Relaxed structures: Zn0.3125Cd0.6875Se/Hg0.4375Zn0.25Mg0.3125S0.5Se0.5 on InP(001)

Each layer is strained to the substrate's lattice, and an alloy is one quasirandom cell.

Bulk Hg0.4375Zn0.25Mg0.3125S0.5Se0.5, strained in its (001) plane (7 Hg, 5 Mg, 8 S, 8 Se and 4 Zn atoms), relaxed in r2SCAN+rVV10:
32
Lattice="8.3226 0 0 0 8.3226 0 0 0 11.4431" pbc="T T T"
Hg 0.015 4.184 0.539
Hg 4.169 4.092 0.632
Zn 0.031 0.019 0.654
Mg 4.146 0.057 0.766
S 6.343 0.004 1.895
S 1.992 0.097 1.977
S 6.276 4.115 2.085
Se 2.053 4.083 2.241
Hg 6.273 6.275 3.427
Hg 6.268 2 3.549
Mg 1.968 1.912 3.604
Hg 2.085 6.4 3.553
S 0.025 1.899 5.061
Se 4.081 2.001 5.074
Se 4.215 6.341 5.132
Se 8.292 6.365 5.133
Hg 0.07 4.055 6.448
Zn 4.211 0.025 6.534
Zn 8.26 0.071 6.508
Mg 4.145 4.163 6.484
S 6.248 0.13 7.741
Se 2.06 8.308 7.836
Se 6.21 4.076 7.963
Se 2.143 4.21 8.087
Zn 1.997 6.337 9.308
Hg 6.295 6.385 9.258
Mg 2.079 2.019 9.434
Mg 6.246 1.961 9.381
S 4.177 1.938 10.677
S 8.312 1.919 10.707
Se 4.038 6.337 10.691
S 0.114 6.415 10.712

A superlattice of the two layers (15 Cd, 12 Hg, 7 Mg, 12 S, 36 Se and 14 Zn atoms), relaxed in r2SCAN:
96
Lattice="8.3226 0 0 0 8.3226 0 0 0 35.4175" pbc="T T T"
Zn 8.293 4.049 0.739
Cd 4.208 4.113 0.692
Zn 4.214 0.034 0.782
Zn 8.284 0.087 0.778
Se 2.09 0.004 2.041
Se 1.987 4.139 2.107
Se 6.246 0.108 2.193
Se 6.346 4.035 2.243
Cd 2.086 2.051 3.692
Zn 6.266 2.059 3.704
Cd 6.266 6.246 3.708
Cd 2.062 6.252 3.655
Se 4.276 2.077 5.154
Se 8.232 2.059 5.172
Se 0.03 6.227 5.312
Se 4.138 6.233 5.273
Cd 0.022 0.031 6.843
Cd 4.139 0.036 6.832
Cd 4.141 4.112 6.84
Cd 0.028 4.093 6.852
Se 6.244 4.152 8.414
Se 6.246 8.319 8.398
Se 2.075 0.109 8.494
Se 2.087 4.028 8.515
Zn 2.06 2.057 9.998
Cd 6.272 2.066 10.005
Cd 2.063 6.239 9.985
Cd 6.276 6.244 9.993
Se 4.058 1.986 11.427
Se 0.113 2.089 11.518
Se 8.322 6.221 11.644
Se 4.178 6.32 11.558
Zn 0.023 0.03 12.905
Zn 4.173 0.034 12.903
Zn 0.018 4.12 12.952
Cd 4.179 4.108 12.992
Se 2.095 8.321 14.225
Se 6.258 0.115 14.256
Se 1.968 4.164 14.412
Se 6.383 4.035 14.451
Zn 6.28 2.006 15.843
Cd 6.271 6.299 15.83
Cd 2.045 2.018 15.91
Cd 2.058 6.308 15.919
Se 4.292 1.967 17.28
Se 8.195 1.914 17.388
Se 4.187 6.303 17.444
Se 8.3 6.4 17.518
Hg 8.288 4.121 18.843
Hg 4.199 4.071 18.883
Mg 4.174 0.031 18.954
Zn 8.287 0.035 18.99
S 6.291 0.049 20.226
S 2.011 0.135 20.192
S 6.25 4.125 20.419
Se 2.07 4.103 20.471
Hg 6.247 6.295 21.724
Mg 1.984 1.941 21.843
Hg 2.075 6.43 21.784
Hg 6.238 2.031 21.896
S 0.049 1.914 23.329
Se 4.041 2.023 23.381
Se 4.178 6.356 23.409
Se 8.299 6.383 23.394
Hg 0.068 4.074 24.721
Zn 4.197 0.033 24.812
Zn 8.267 0.083 24.782
Mg 4.122 4.189 24.769
S 6.244 0.138 26.008
Se 2.057 8.313 26.12
Se 6.197 4.077 26.233
Se 2.135 4.224 26.377
Hg 6.269 6.388 27.526
Zn 1.997 6.351 27.602
Mg 2.083 2.022 27.697
Mg 6.239 1.958 27.656
S 4.171 1.932 28.965
S 8.314 1.919 28.96
S 0.101 6.425 28.974
Se 4.031 6.371 28.996
Hg 0.02 4.185 30.222
Hg 4.163 4.1 30.341
Zn 0.037 0.023 30.356
Mg 4.126 0.082 30.543
S 6.362 0.01 31.609
S 1.951 0.105 31.745
S 6.287 4.127 31.772
Se 2.04 4.097 31.944
Hg 6.329 6.276 33.127
Hg 6.376 2.017 33.232
Mg 1.928 1.96 33.333
Hg 2.01 6.383 33.315
Se 4.124 1.922 34.657
Se 4.228 6.376 34.77
S 0.027 2.051 34.877
Se 8.254 6.249 34.956
